Relaxed structures: Pnma SrCO3(101) on Fm-3m SrO(100)

1 cell of SrCO3(101) on 4 of SrO(100), with [010] along [001]; the film is strained by +0.8% and +0.2% in the plane and +0.7% along its normal. The learned potential PET-MAD placed the film on the substrate, for up to three pairs of terminations. DFT then relaxed up to 6 Å on each side of the interface, with the rest of the substrate held and the rest of the film rigid, and the same atoms of each slab alone.

The interface (16 C, 76 O and 44 Sr atoms), relaxed in r2SCAN+rVV10:
136
Lattice="3.6408 3.6408 0 -7.2816 7.2816 0 0 0 50.4" pbc="T T F"
Sr 0 0 7.259
Sr -3.641 3.641 7.259
Sr 0 3.641 7.259
O -1.822 5.457 7.329
O 1.819 5.457 7.329
Sr -3.641 7.282 7.259
O -5.462 9.098 7.329
O -1.821 9.098 7.329
O -0.001 0.001 9.81
Sr -1.82 1.822 9.809
Sr 1.821 1.822 9.809
O -3.642 3.642 9.81
O -0.001 3.642 9.81
Sr -5.461 5.463 9.809
Sr -1.82 5.463 9.809
O -3.642 7.283 9.81
Sr 0 0 12.39
O -1.82 1.82 12.39
O 1.82 1.82 12.39
Sr -3.641 3.641 12.39
Sr 0 3.641 12.39
O -5.461 5.461 12.39
O -1.82 5.461 12.39
Sr -3.641 7.282 12.39
O 0 0 14.964
Sr -1.82 1.82 14.964
Sr 1.82 1.82 14.964
O -3.641 3.641 14.964
O 0 3.641 14.964
Sr -5.461 5.461 14.964
Sr -1.82 5.461 14.964
O -3.641 7.282 14.964
Sr 0 0 17.539
O -1.82 1.82 17.539
O 1.82 1.82 17.539
Sr -3.641 3.641 17.539
Sr 0 3.641 17.539
O -5.461 5.461 17.539
O -1.82 5.461 17.539
Sr -3.641 7.282 17.539
O -0.021 0.024 20.117
Sr 1.815 1.828 20.126
Sr -1.797 5.44 20.115
Sr -5.464 5.467 20.054
Sr 1.806 5.473 20.132
O -3.607 7.253 20.089
O -3.645 3.648 20.177
O -0.006 3.642 20.166
O -5.508 5.523 22.385
O 1.764 5.507 22.53
Sr -3.585 7.233 22.595
Sr -0.029 0.035 22.657
Sr -0.004 3.632 22.821
Sr -3.668 3.674 22.773
O -5.404 9.056 22.768
O -1.791 5.442 23.07
O -2.431 8.138 24.939
C -5.696 5.718 25.009
O -4.473 6.088 24.951
O -6.606 6.631 25.247
Sr -5.085 8.744 25.165
O -0.231 2.387 25.435
O 1.423 3.86 25.563
Sr -2.124 5.803 25.752
C 0.247 3.481 25.913
O -3.549 3.605 26.48
O -0.443 4.183 26.749
C -4.228 4.283 27.339
Sr -1.837 1.924 27.413
O -4.804 8.542 27.619
O -1.733 7.5 27.747
O -3.792 5.419 27.764
C 1.679 2.049 28.257
Sr -6.254 6.324 28.282
O 0.492 1.651 28.546
O 2.098 3.204 28.639
O -1.917 3.581 29.513
O 0.14 5.649 29.48
Sr -2.43 6.152 29.801
C -3.066 3.146 29.901
O -4.962 7.148 30.264
O -3.294 8.638 30.385
Sr 0.385 3.344 30.64
O -3.802 3.872 30.66
C -4.475 8.238 30.742
O -1.137 1.225 31.337
O -5.144 8.89 31.627
C -1.811 1.876 32.221
O -2.488 6.242 32.295
Sr -6.666 6.766 32.324
O 0.65 5.114 32.58
O -1.328 2.971 32.689
Sr -3.853 3.927 33.148
C -3.21 6.928 33.096
O -4.385 6.511 33.455
O -2.743 8.027 33.583
O 2.512 3.313 34.255
O 0.513 1.193 34.376
C -0.662 0.775 34.735
Sr -0.022 3.771 34.683
O -2.551 4.737 35.135
O -0.883 6.227 35.256
O -1.391 1.461 35.531
Sr -4.486 8.215 35.51
C -2.064 5.827 35.613
O -6.008 6.096 36.208
O -2.734 6.479 36.498
C -6.682 6.747 37.092
O -0.077 3.831 37.165
Sr -4.255 4.355 37.195
O -4.221 9.985 37.451
O -6.199 7.842 37.56
Sr -1.442 1.516 38.019
C -0.8 4.518 37.967
O -1.941 4.066 38.364
O -0.366 5.647 38.417
O -2.295 8.099 39.202
O -4.342 6.013 39.251
Sr -4.853 8.596 39.547
C -5.518 5.615 39.575
O -0.047 2.209 40.073
O 1.535 3.771 40.088
O -6.312 6.406 40.215
C 0.373 3.361 40.469
Sr -2.064 5.802 40.513
O -0.326 4.065 41.28
O -3.443 3.545 41.444
Sr -1.74 1.836 41.968
C -4.266 4.371 42.029
O -4.814 8.556 42.135
O -3.887 5.561 42.298
O -1.828 7.644 42.265
Sr -6.292 6.397 42.638
C 1.668 2.075 42.788
O 0.503 1.646 43.099
O 2.101 3.236 43.106

The strained slab of Pnma SrCO3(101) alone (16 C, 48 O and 16 Sr atoms), relaxed in r2SCAN+rVV10:
80
Lattice="3.6408 3.6408 0 -7.2816 7.2816 0 0 0 32" pbc="T T F"
O -4.364 6.037 6.827
O -2.322 8.085 6.824
C -5.532 5.61 7.135
Sr -4.864 8.58 7.261
O 0.013 2.134 7.609
O 1.602 3.688 7.655
O -6.336 6.415 7.78
C 0.399 3.32 7.9
Sr -2.124 5.844 7.952
O -0.416 4.138 8.509
O -3.539 3.618 8.645
Sr -1.8 1.884 9.406
C -4.24 4.32 9.457
O -4.834 8.565 9.686
O -3.82 5.475 9.849
O -1.76 7.547 9.841
C 1.655 2.072 10.333
Sr -6.292 6.373 10.361
O 0.478 1.674 10.658
O 2.076 3.23 10.71
O 0.129 5.664 11.523
O -1.926 3.598 11.553
Sr -2.437 6.168 11.907
C -3.07 3.156 11.952
O -4.956 7.149 12.342
O -3.288 8.639 12.464
Sr 0.39 3.345 12.718
O -3.796 3.873 12.739
C -4.469 8.239 12.82
O -1.131 1.226 13.415
O -5.139 8.891 13.706
C -1.805 1.877 14.299
O -2.482 6.244 14.373
Sr -6.66 6.768 14.402
O 0.656 5.116 14.658
O -1.322 2.972 14.767
Sr -3.848 3.928 15.226
C -3.205 6.93 15.175
O -4.379 6.512 15.534
O -2.737 8.029 15.661
O 2.517 3.315 16.334
O 0.518 1.195 16.454
C -0.656 0.776 16.813
Sr -0.016 3.773 16.762
O -2.545 4.739 17.213
O -0.877 6.229 17.334
O -1.386 1.463 17.61
Sr -4.481 8.216 17.589
C -2.058 5.829 17.691
O -6.002 6.097 18.286
O -2.728 6.481 18.577
O -0.071 3.833 19.244
C -6.676 6.748 19.17
Sr -4.249 4.357 19.273
O -4.215 9.987 19.529
O -6.193 7.843 19.638
C -0.794 4.519 20.046
Sr -1.437 1.518 20.097
O -1.935 4.067 20.443
O -0.36 5.649 20.495
O -4.336 6.014 21.329
O -2.29 8.1 21.28
Sr -4.848 8.598 21.625
C -5.513 5.617 21.654
O -0.041 2.21 22.152
O 1.541 3.773 22.166
O -6.306 6.407 22.293
C 0.379 3.363 22.548
Sr -2.058 5.804 22.592
O -0.321 4.066 23.358
O -3.438 3.547 23.523
Sr -1.734 1.838 24.046
C -4.261 4.373 24.107
O -4.808 8.557 24.213
O -1.822 7.645 24.343
O -3.881 5.563 24.377
Sr -6.286 6.398 24.716
C 1.674 2.076 24.866
O 0.509 1.648 25.177
O 2.106 3.238 25.185
